Relaxed surfaces of LaGaF (R-3m)

Miller indices refer to the conventional cell with roughly a = 4.2 Å, c = 22.5 Å. A slab's termination, or an adsorbate's site, needn't be the most stable one. Unless it was free, the lattice is the bulk crystal's, which may come from another functional.

A (0001) slab (4 F, 4 Ga and 4 La atoms), relaxed in r2SCAN+rVV10:
12
Lattice="4.1879 0 0 -2.094 3.6269 0 0 0 30.2538" pbc="T T F"
F 0 0 7.898
La 0 2.418 8.905
Ga 2.094 1.209 10.779
Ga 0 0 11.474
La 0 2.418 13.341
F 2.094 1.209 14.427
F 0 2.418 15.827
La 2.094 1.209 16.912
Ga 0 0 18.78
Ga 0 2.418 19.474
La 2.094 1.209 21.348
F 0 0 22.356

A (10-17) slab (10 F, 10 Ga and 10 La atoms), relaxed in r2SCAN+rVV10:
30
Lattice="4.1879 0 0 -2.094 11.6535 0 0 0 26.3482" pbc="T T F"
F 2.094 2.941 7.903
La 0 1.506 8.004
Ga 2.094 9.651 8.001
Ga 0 10.886 8.395
F 2.094 6.027 8.578
La 0 7.577 8.628
La 2.094 4.201 10.215
F 0 5.776 10.353
Ga 2.094 0.66 10.504
Ga 0 2.014 10.913
F 0 8.473 10.998
La 2.094 10.128 11.075
La 0 6.776 12.804
F 2.094 8.393 12.856
Ga 0 3.295 13.051
Ga 2.094 4.607 13.297
La 2.094 1.126 13.544
F 2.094 11.162 13.492
La 2.094 9.426 15.273
F 0 11.082 15.35
Ga 2.094 5.888 15.435
Ga 0 7.242 15.844
F 2.094 2.126 15.995
La 0 3.701 16.133
La 2.094 0.324 17.721
F 0 1.874 17.77
Ga 0 8.669 17.953
La 2.094 6.395 18.344
Ga 2.094 9.904 18.348
F 0 4.96 18.445

A (1 0 -1 10) slab (12 F, 12 Ga and 12 La atoms), relaxed in r2SCAN+rVV10:
36
Lattice="4.1879 0 0 0 14.5032 0 0 0 27.8217" pbc="T T F"
F 0 10.631 7.967
La 2.094 9.133 8.28
Ga 2.094 5.666 8.844
Ga 0 6.959 8.973
La 0 3.711 9.799
F 2.094 13.522 9.832
F 2.094 2.184 10.01
La 0 12.09 10.092
Ga 0 8.671 10.872
Ga 2.094 10.058 11.082
F 0 2.216 11.798
La 2.094 6.634 11.795
La 2.094 0.619 11.919
F 0 4.977 11.97
Ga 2.094 11.734 12.934
Ga 0 13.098 12.955
F 2.094 5.217 13.819
La 0 9.676 13.787
La 0 3.601 14.035
F 2.094 8.06 14.003
Ga 0 0.179 14.867
Ga 2.094 1.543 14.888
F 0 8.299 15.852
La 2.094 12.658 15.903
La 2.094 6.643 16.027
F 0 11.061 16.024
Ga 2.094 3.219 16.739
Ga 0 4.606 16.95
La 0 1.187 17.73
F 2.094 11.093 17.811
La 0 9.566 18.023
F 2.094 14.258 17.99
Ga 0 6.318 18.848
Ga 2.094 7.611 18.978
La 2.094 4.144 19.541
F 0 2.645 19.855

A (01-18) slab (10 F, 10 Ga and 10 La atoms), relaxed in r2SCAN+rVV10:
30
Lattice="4.1879 0 0 0 12.5589 0 0 0 26.1886" pbc="T T F"
Ga 0 10.447 8.046
La 0 6.996 8.105
F 2.094 2.284 8.5
F 0 4.64 8.615
Ga 2.094 9.433 8.95
La 2.094 0.011 9.04
La 2.094 4.093 10.074
Ga 2.094 7.268 10.207
F 0 12.37 10.604
F 2.094 1.489 11.052
La 0 9.767 11.323
Ga 0 6.696 11.425
Ga 0 4.39 12.406
La 0 1.348 12.536
F 2.094 9.519 12.983
F 0 11.38 13.205
La 2.094 6.992 13.653
Ga 2.094 3.95 13.782
Ga 2.094 1.644 14.763
La 2.094 11.132 14.866
F 0 6.85 15.136
F 2.094 8.529 15.584
Ga 0 1.072 15.982
La 0 4.247 16.115
La 0 8.329 17.148
Ga 0 11.466 17.239
F 2.094 3.7 17.573
F 0 6.056 17.689
La 2.094 1.344 18.083
Ga 2.094 10.452 18.142
